Relaxed structures from a DFT study of these cases:
- Ir (Fm-3m)
- pseudomorphic Ir on V(110)

They can include metastable forms and reference structures, such as a clean host or a free molecule. Learned potentials proposed many of the starting structures, and made any amorphous part.

Whole layers (IrV8, net moment 1.1 μB), relaxed in r2SCAN+rVV10 with the first 2 atoms held:
9
Lattice="2.5766 0 0 1.7177 2.4292 0 0 0 36.7" pbc="T T F"
V 0 0 2
V 0.859 1.215 4.104
V 1.717 2.427 6.198
V 3.43 1.208 8.301
V 4.285 2.419 10.405
V 0.854 1.196 12.522
V 1.724 2.4 14.6
V 0.875 1.179 16.691
Ir 2.13 2.113 18.715

Whole layers (IrV8, net moment 1.1 μB), relaxed in r2SCAN+rVV10 with the first 2 atoms held:
9
Lattice="2.5766 0 0 1.7177 2.4292 0 0 0 36.7" pbc="T T F"
V 0 0 2
V 0.859 1.215 4.104
V 2.578 0.004 6.197
V 3.442 1.224 8.3
V 0.012 0.016 10.404
V 3.445 1.241 12.52
V 2.576 0.039 14.599
V 3.426 1.262 16.69
Ir 2.171 0.327 18.714

Whole layers (IrV8), relaxed in PBEsol with the first 2 atoms held:
9
Lattice="2.5623 0 0 1.7082 2.4158 0 0 0 36.4963" pbc="T T F"
V 0 0 1.989
V 0.854 1.208 4.081
V 1.709 2.414 6.152
V 0.852 1.204 8.245
V 1.704 2.41 10.332
V 0.854 1.195 12.44
V 1.714 2.397 14.509
V 0.862 1.19 16.596
Ir 2.118 2.114 18.623

Whole layers (IrV8), relaxed in rev-vdW-DF2 with the first 2 atoms held:
9
Lattice="2.5773 0 0 1.7182 2.4299 0 0 0 36.7099" pbc="T T F"
V 0 0 2.001
V 0.859 1.215 4.105
V 1.719 2.424 6.189
V 0.857 1.202 8.292
V 1.714 2.409 10.392
V 0.86 1.182 12.513
V 1.728 2.387 14.593
V 0.873 1.168 16.691
Ir 2.139 2.095 18.732

Whole layers (IrV8), relaxed in RPBE with the first 2 atoms held:
9
Lattice="2.6165 0 0 1.7443 2.4669 0 0 0 37.2685" pbc="T T F"
V 0 0 2.031
V 0.872 1.233 4.167
V 2.617 0.001 6.281
V 3.486 1.236 8.419
V 2.611 0.004 10.553
V 3.488 1.235 12.703
V 1.75 2.463 14.817
V 0.884 1.227 16.942
Ir 2.175 2.164 18.986

Whole layers (Ir2V8, net moment 1.2 μB), relaxed in r2SCAN+rVV10 with the first 2 atoms held:
10
Lattice="2.5766 0 0 1.7177 2.4292 0 0 0 36.7" pbc="T T F"
V 0 0 2
V 0.859 1.215 4.104
V 1.72 2.427 6.198
V 0.864 1.21 8.299
V 1.727 2.42 10.408
V 0.87 1.204 12.521
V 4.292 2.427 14.605
V 3.409 1.229 16.664
Ir 2.47 0.071 18.714
Ir 1.309 0.894 20.937

Whole layers (Ir2V8, net moment 1.2 μB), relaxed in r2SCAN+rVV10 with the first 2 atoms held:
10
Lattice="2.5766 0 0 1.7177 2.4292 0 0 0 36.7" pbc="T T F"
V 0 0 2
V 0.859 1.215 4.104
V 1.718 2.426 6.199
V 0.857 1.207 8.3
V 1.713 2.417 10.409
V 0.851 1.2 12.521
V 1.722 2.402 14.606
V 0.887 1.17 16.666
Ir 1.825 2.329 18.716
Ir 2.987 1.506 20.939

Whole layers (Ir2V8), relaxed in PBEsol with the first 2 atoms held:
10
Lattice="2.5623 0 0 1.7082 2.4158 0 0 0 36.4963" pbc="T T F"
V 0 0 1.989
V 0.854 1.208 4.081
V 1.709 2.415 6.152
V 0.857 1.204 8.243
V 1.713 2.409 10.335
V 0.861 1.198 12.438
V 1.706 2.411 14.512
V 3.394 1.217 16.568
Ir 2.456 0.069 18.629
Ir 1.294 0.893 20.855

Whole layers (Ir2V8), relaxed in rev-vdW-DF2 with the first 2 atoms held:
10
Lattice="2.5773 0 0 1.7182 2.4299 0 0 0 36.7099" pbc="T T F"
V 0 0 2
V 0.859 1.215 4.105
V 1.718 2.428 6.189
V 0.861 1.209 8.292
V 1.72 2.422 10.396
V 0.861 1.204 12.513
V 4.288 2.425 14.598
V 3.411 1.222 16.664
Ir 2.471 0.065 18.735
Ir 1.307 0.89 20.988

Whole layers (Ir2V8), relaxed in RPBE with the first 2 atoms held:
10
Lattice="2.6165 0 0 1.7443 2.4669 0 0 0 37.2685" pbc="T T F"
V 0 0 2.031
V 0.872 1.233 4.167
V 1.747 2.465 6.281
V 0.877 1.228 8.417
V 1.752 2.459 10.555
V 0.882 1.223 12.7
V 4.359 2.465 14.819
V 3.462 1.248 16.914
Ir 2.504 0.076 18.99
Ir 1.322 0.914 21.24

Whole layers (Ir3V8, net moment 1.4 μB), relaxed in r2SCAN+rVV10 with the first 2 atoms held:
11
Lattice="2.5766 0 0 1.7177 2.4292 0 0 0 36.7" pbc="T T F"
V 0 0 2
V 0.859 1.215 4.104
V 0.001 0.001 6.199
V 0.863 1.215 8.298
V 1.729 2.427 10.411
V 0.87 1.216 12.518
V 2.57 0.015 14.607
V 3.384 1.262 16.673
Ir 2.401 0.135 18.74
Ir 1.223 0.968 20.967
Ir 2.566 1.839 23.142

Whole layers (Ir3V8, net moment 1.2 μB), relaxed in r2SCAN+rVV10 with the first 2 atoms held:
11
Lattice="2.5766 0 0 1.7177 2.4292 0 0 0 36.7" pbc="T T F"
V 0 0 2
V 0.859 1.215 4.104
V 4.293 2.428 6.2
V 0.858 1.21 8.299
V 1.72 2.42 10.411
V 0.859 1.206 12.522
V 2.561 0.001 14.609
V 3.378 1.244 16.674
Ir 2.414 0.104 18.746
Ir 1.237 0.937 20.968
Ir 2.489 0.051 23.134

Whole layers (Ir3V8), relaxed in PBEsol with the first 2 atoms held:
11
Lattice="2.5623 0 0 1.7082 2.4158 0 0 0 36.4963" pbc="T T F"
V 0 0 1.989
V 0.854 1.208 4.081
V 1.711 2.415 6.151
V 0.861 1.205 8.24
V 1.721 2.41 10.333
V 0.866 1.204 12.431
V 2.562 0.005 14.51
V 3.382 1.235 16.573
Ir 2.387 0.125 18.649
Ir 1.214 0.952 20.881
Ir 2.551 1.818 23.064

Whole layers (Ir3V8), relaxed in rev-vdW-DF2 with the first 2 atoms held:
11
Lattice="2.5773 0 0 1.7182 2.4299 0 0 0 36.7099" pbc="T T F"
V 0 0 2
V 0.859 1.215 4.105
V 4.294 2.429 6.189
V 0.857 1.21 8.289
V 1.716 2.42 10.396
V 3.426 1.204 12.507
V 4.268 2.426 14.597
V 3.372 1.233 16.672
Ir 2.367 0.119 18.76
Ir 1.189 0.949 21.014
Ir 2.538 1.816 23.219

Whole layers (Ir3V8), relaxed in RPBE with the first 2 atoms held:
11
Lattice="2.6165 0 0 1.7443 2.4669 0 0 0 37.2685" pbc="T T F"
V 0 0 2.031
V 0.872 1.233 4.167
V 2.617 0.001 6.281
V 0.874 1.234 8.415
V 1.751 2.465 10.557
V 0.877 1.234 12.697
V 2.607 0.013 14.821
V 3.437 1.277 16.922
Ir 2.425 0.143 19.016
Ir 1.229 0.989 21.269
Ir 2.595 1.873 23.47

Whole layers (IrV8, net moment 1.5 μB), relaxed in r2SCAN+rVV10 with the first 2 atoms held:
9
Lattice="2.5766 0 0 1.7177 2.4292 0 0 0 36.7" pbc="T T F"
V 0 0 2
V 0.859 1.215 4.104
V 1.718 2.429 6.197
V 0.859 1.213 8.305
V 1.717 2.429 10.41
V 3.435 1.214 12.512
V 1.718 2.428 14.548
Ir 3.435 1.214 16.672
V 1.725 2.423 18.754

Whole layers (IrV8), relaxed in PBEsol with the first 2 atoms held:
9
Lattice="2.5623 0 0 1.7082 2.4158 0 0 0 36.4963" pbc="T T F"
V 0 0 1.989
V 0.854 1.208 4.081
V 2.562 0 6.152
V 3.415 1.209 8.249
V 2.56 0.002 10.339
V 3.414 1.21 12.432
V 2.56 0.002 14.463
Ir 0.855 1.207 16.589
V 1.717 2.41 18.674

Whole layers (IrV8), relaxed in rev-vdW-DF2 with the first 2 atoms held:
9
Lattice="2.5773 0 0 1.7182 2.4299 0 0 0 36.7099" pbc="T T F"
V 0 0 2.001
V 0.859 1.215 4.105
V 0.001 0 6.188
V 0.861 1.217 8.297
V 0.003 0.003 10.398
V 0.862 1.219 12.504
V 0.003 0.004 14.545
Ir 0.863 1.219 16.687
V 0.006 0.002 18.792

Whole layers (IrV8), relaxed in RPBE with the first 2 atoms held:
9
Lattice="2.6165 0 0 1.7443 2.4669 0 0 0 37.2685" pbc="T T F"
V 0 0 2.031
V 0.872 1.233 4.167
V 2.616 0.001 6.28
V 3.487 1.235 8.423
V 2.614 0.003 10.559
V 3.486 1.237 12.695
V 2.613 0.004 14.765
Ir 3.485 1.238 16.916
V 2.615 0.003 19.017
